Relaxed crystal structures

Sr3P14 (P21/c), relaxed in r2SCAN:
{"group": "P2_1/c", "cell": {"a": 6.386, "b": 12.804, "c": 11.782, "beta": 122.72}, "sites": [["Sr", "2a", 0, 0, 0], ["Sr", "4e", 0.1954, 0.1578, 0.3872], ["P", "4e", 0.0273, 0.1472, 0.6461], ["P", "4e", 0.2454, 0.2273, 0.1376], ["P", "4e", 0.2526, 0.0021, 0.684], ["P", "4e", 0.2792, 0.0822, 0.859], ["P", "4e", 0.3796, 0.7079, 0.7287], ["P", "4e", 0.3888, 0.6758, 0.5485], ["P", "4e", 0.4266, 0.5516, 0.8186]]}

Sr3P2 (I-42d), relaxed in r2SCAN:
{"group": "I-42d", "cell": {"a": 9.349, "c": 27.908}, "sites": [["Sr", "16e", 0.06, 0.1907, 0.0648], ["Sr", "16e", 0.0679, 0.1922, 0.3898], ["Sr", "16e", 0.0819, 0.1625, 0.7309], ["P", "8c", 0, 0, 0.1627], ["P", "8d", 0.3787, 0.25, 0.125], ["P", "16e", 0.1484, 0.2385, 0.2873]]}
